Relaxed structures from a DFT study of the C54 TiSi2(001) / 4 atomic planes of W2N (fcc metal with ordered N in half of its octahedral holes)(001) / C54 TiSi2(001) junction

They can include metastable forms and reference structures, such as a clean host or a free molecule. Learned potentials proposed many of the starting structures, and made any amorphous part.

One of the parted halves (32 N, 70 Si, 35 Ti and 64 W atoms), relaxed in r2SCAN with the first 42 atoms held:
201
Lattice="8.3687 0 0 -4.1271 16.8184 0 0 0 41" pbc="T T F"
Si 0.685 1.23 6.501
Si 3.508 1.173 6.501
Ti 6.281 1.201 6.5
Si -0.668 3.576 6.501
Ti 2.104 3.604 6.5
Si 4.877 3.632 6.501
Si 0.701 6.035 6.501
Si 3.524 5.978 6.501
Ti 6.297 6.007 6.5
Si -0.652 8.381 6.501
Ti 2.121 8.409 6.5
Si 4.894 8.437 6.501
Ti -2.055 10.812 6.5
Si 0.717 10.84 6.501
Si 3.541 10.784 6.501
Si -0.636 13.186 6.501
Ti 2.137 13.214 6.5
Si 4.91 13.243 6.501
Ti -2.039 15.617 6.5
Si 0.734 15.645 6.501
Si 3.557 15.589 6.501
Ti 0 0 8.627
Si 2.773 0.028 8.626
Si 1.42 2.374 8.626
Ti 4.193 2.403 8.627
Si 6.965 2.431 8.626
Ti 0.016 4.805 8.627
Si 2.789 4.833 8.626
Si 5.612 4.777 8.626
Si -1.387 7.236 8.626
Si 1.436 7.18 8.626
Ti 4.209 7.208 8.627
Ti 0.033 9.611 8.627
Si 2.805 9.639 8.626
Si 5.629 9.582 8.626
Si -1.371 12.041 8.626
Si 1.453 11.985 8.626
Ti 4.225 12.013 8.627
Si -2.724 14.388 8.626
Ti 0.049 14.416 8.627
Si 2.822 14.444 8.626
Si 1.469 16.79 8.626
Si 1.441 9.559 10.743
Ti 4.22 9.61 10.733
Ti 4.232 14.415 10.734
Si -1.359 14.462 10.746
Ti 4.189 0.013 10.775
Si 6.945 0.051 10.774
Ti 0.011 2.4 10.777
Si 5.619 2.373 10.8
Si 2.788 2.463 10.772
Si 1.422 4.744 10.772
Ti 4.2 4.808 10.778
Si 6.958 4.832 10.8
Ti 0.019 7.192 10.771
Si 2.797 7.246 10.753
Si 5.634 7.159 10.777
Si -1.378 9.647 10.759
Si -2.725 11.97 10.759
Ti 0.04 12.009 10.758
Si 2.808 12.051 10.757
Si 1.458 14.376 10.753
Si -2.714 16.778 10.756
Ti 2.086 1.201 12.856
Si 7.705 1.159 12.927
Si 4.854 1.25 12.931
Si 0.673 3.635 12.939
Si 3.536 3.574 12.939
Si -0.652 5.961 12.932
Ti 2.122 6.01 12.855
Si 4.883 6.046 12.929
Ti -2.071 8.44 12.904
Si 3.565 8.377 12.856
Si 0.703 8.45 12.854
Si -0.642 10.773 12.881
Ti 2.143 10.785 12.851
Si 4.879 10.84 12.876
Ti -2.061 13.234 12.858
Si 3.569 13.179 12.869
Si 0.721 13.253 12.87
Si -3.476 15.645 12.865
Si -0.622 15.567 12.864
Ti 2.156 15.581 12.889
Ti 6.288 3.605 13.011
Si 0.767 0.989 14.98
Si 3.373 0.957 14.983
Si 0.824 6.237 14.969
Si 3.446 6.208 14.968
Ti 2.132 8.637 14.98
Si 0.831 11.003 15.001
Si 3.474 10.982 14.999
Si -0.719 12.977 14.983
Si 4.95 12.997 14.991
Ti -2.049 15.328 15.029
Si 0.768 15.728 15.048
Ti 6.285 1.266 15.137
Ti 2.104 3.608 15.083
Ti 6.293 5.965 15.146
Si -0.658 8.32 15.072
Si 4.865 8.338 15.069
Ti -2.064 10.615 15.071
Ti 2.145 13.396 15.062
Si 3.563 15.711 15.055
Si -0.599 3.592 15.232
Si 4.808 3.638 15.232
W 0.054 9.814 17.029
W 0.048 14.244 16.969
W 4.239 14.242 17.019
W 4.156 1.791 17.124
W 0.044 5.502 17.141
W 4.194 9.812 17.06
W 0.035 1.777 17.16
W 4.174 5.512 17.173
N -2.053 10.044 17.337
N 2.135 14.031 17.269
N 6.273 1.508 17.384
W 6.288 3.641 17.412
N 6.299 5.769 17.389
W 6.314 7.81 17.356
W 2.124 11.934 17.376
W -2.04 12.123 17.373
N -2.033 14.288 17.361
W 2.14 16.295 17.357
W -2.022 16.413 17.441
W 2.105 7.701 17.459
N 2.119 9.823 17.53
N 2.101 1.618 17.664
W 2.103 3.648 17.734
N 2.105 5.678 17.687
W 0.029 12.041 18.997
W 4.236 12.04 18.982
W 0.088 16.28 19.029
W 4.211 16.286 19.022
W -0.026 7.814 19.05
W 4.248 7.814 19.052
W -0.066 3.646 19.208
W 4.27 3.646 19.206
N 0.05 14.156 19.166
N 4.243 14.158 19.244
N 0.036 9.925 19.294
N 4.215 9.934 19.318
N 0.013 1.532 19.419
N 4.183 1.536 19.393
N 0.02 5.746 19.432
W 2.159 14.125 19.373
W -2.051 14.195 19.423
W 6.283 1.544 19.516
N 4.195 5.749 19.452
W 6.29 5.755 19.527
W -2.062 9.961 19.452
W 2.129 9.919 19.555
W 2.097 1.554 19.69
W 2.109 5.735 19.727
N 0.039 12.033 21.193
N 4.228 12.058 21.181
N 4.247 16.249 21.23
N 0.045 16.268 21.237
N 0.02 7.851 21.275
N 4.214 7.874 21.284
W -2.049 12.047 21.329
W 2.134 12.078 21.325
W 0.074 14.154 21.314
W 2.145 16.206 21.26
N 0.004 3.634 21.381
N 4.201 3.655 21.372
W 6.294 7.848 21.409
W 2.125 7.886 21.431
W 2.1 3.62 21.496
W 6.29 3.646 21.462
W 0.017 9.952 21.518
W 4.213 14.16 21.461
W -2.041 16.203 21.464
W -0.034 1.511 21.618
W 4.227 1.543 21.597
W -0.036 5.756 21.632
W 4.251 5.761 21.644
W 4.239 9.985 21.551
W 2.091 1.372 23.179
W -2.036 9.994 23.246
W 2.095 10.001 23.228
W 6.267 1.384 23.329
W 2.105 5.755 23.278
W 0.029 7.915 23.331
W 4.211 7.909 23.343
W 4.233 12.185 23.252
W 0.048 12.292 23.257
W -1.893 14.251 23.27
W 2.052 14.265 23.317
W 0.229 16.096 23.287
W 4.016 16.157 23.314
W 0.026 3.668 23.408
W 4.175 3.669 23.402
W 6.299 5.732 23.36
N 6.304 7.858 23.646
N -2.069 12.063 23.56
N 2.156 12.09 23.557
N 2.104 3.592 23.715
N 6.282 3.575 23.685
N 2.118 7.87 23.662
N -0.07 14.182 24.214
N 2.176 16.297 24.184

One of the parted halves (70 Si and 35 Ti atoms), relaxed in r2SCAN with the first 42 atoms held:
105
Lattice="8.3687 0 0 -4.1271 16.8184 0 0 0 41" pbc="T T F"
Si 1.416 1.432 32.064
Ti 4.189 1.461 32.062
Si 6.962 1.489 32.064
Si 5.609 3.835 32.064
Ti 0.013 3.863 32.062
Si 2.785 3.891 32.064
Si 1.432 6.238 32.064
Si -1.391 6.294 32.064
Ti 4.205 6.266 32.062
Si 5.625 8.64 32.064
Ti 0.029 8.668 32.062
Si 2.802 8.697 32.064
Si 1.449 11.043 32.064
Si -1.374 11.099 32.064
Ti 4.222 11.071 32.062
Si -2.727 13.446 32.064
Ti 0.045 13.474 32.062
Si 2.818 13.502 32.064
Si 1.465 15.848 32.064
Si -1.358 15.905 32.064
Ti 4.238 15.876 32.062
Si 3.504 0.231 34.188
Si 0.681 0.287 34.188
Ti 6.277 0.259 34.189
Si 7.697 2.634 34.188
Ti 2.101 2.662 34.189
Si 4.874 2.69 34.188
Si 3.521 5.036 34.188
Si 0.697 5.093 34.188
Ti 6.293 5.064 34.189
Si -0.656 7.439 34.188
Ti 2.117 7.467 34.189
Si 4.89 7.495 34.188
Si 3.537 9.842 34.188
Ti -2.059 9.87 34.189
Si 0.714 9.898 34.188
Si -0.639 12.244 34.188
Ti 2.134 12.272 34.189
Si 4.906 12.301 34.188
Si 3.553 14.647 34.188
Ti -2.043 14.675 34.189
Si 0.73 14.703 34.188
Si 3.678 0.238 25.689
Si 0.508 0.283 25.69
Ti 6.277 0.26 25.738
Si -0.498 2.638 25.689
Ti 2.101 2.662 25.739
Si 4.7 2.685 25.689
Si 3.694 5.041 25.69
Si 0.523 5.086 25.69
Ti 6.293 5.064 25.738
Si -0.482 7.443 25.689
Ti 2.117 7.467 25.739
Si 4.717 7.49 25.689
Si 3.711 9.847 25.689
Ti -2.059 9.871 25.738
Si 0.54 9.893 25.689
Si -0.466 12.25 25.689
Ti 2.134 12.273 25.738
Si 4.733 12.297 25.689
Ti -2.043 14.677 25.738
Si 0.557 14.699 25.689
Si 3.726 14.652 25.689
Ti 2.093 0.259 27.734
Ti 6.285 2.662 27.734
Ti 2.109 5.064 27.734
Ti 6.302 7.467 27.734
Ti 2.126 9.87 27.734
Ti -2.051 12.273 27.734
Ti 2.142 14.675 27.734
Si 7.678 0.242 27.833
Si 4.876 0.276 27.833
Si 3.502 2.644 27.833
Si 0.699 2.679 27.833
Si -0.674 5.047 27.833
Si 4.892 5.081 27.833
Si 3.519 7.449 27.833
Si 0.716 7.484 27.833
Si -0.658 9.853 27.833
Si 4.908 9.887 27.833
Si 0.732 12.29 27.833
Si 3.535 12.255 27.833
Si -3.444 14.693 27.833
Si -0.641 14.658 27.833
Si 5.615 1.434 29.926
Ti 0.005 1.461 29.942
Si 2.762 1.487 29.926
Si 1.439 3.837 29.926
Ti 4.197 3.863 29.942
Si 6.955 3.889 29.926
Si 5.631 6.239 29.926
Ti 0.021 6.266 29.942
Si 2.779 6.292 29.926
Si 1.456 8.642 29.926
Si -1.397 8.695 29.926
Ti 4.214 8.668 29.942
Si 5.648 11.045 29.926
Ti 0.037 11.071 29.942
Si 2.795 11.098 29.926
Si 1.472 13.447 29.926
Si -1.381 13.501 29.926
Ti 4.23 13.474 29.942
Si -2.704 15.85 29.926
Ti 0.054 15.876 29.942
Si 2.812 15.903 29.926
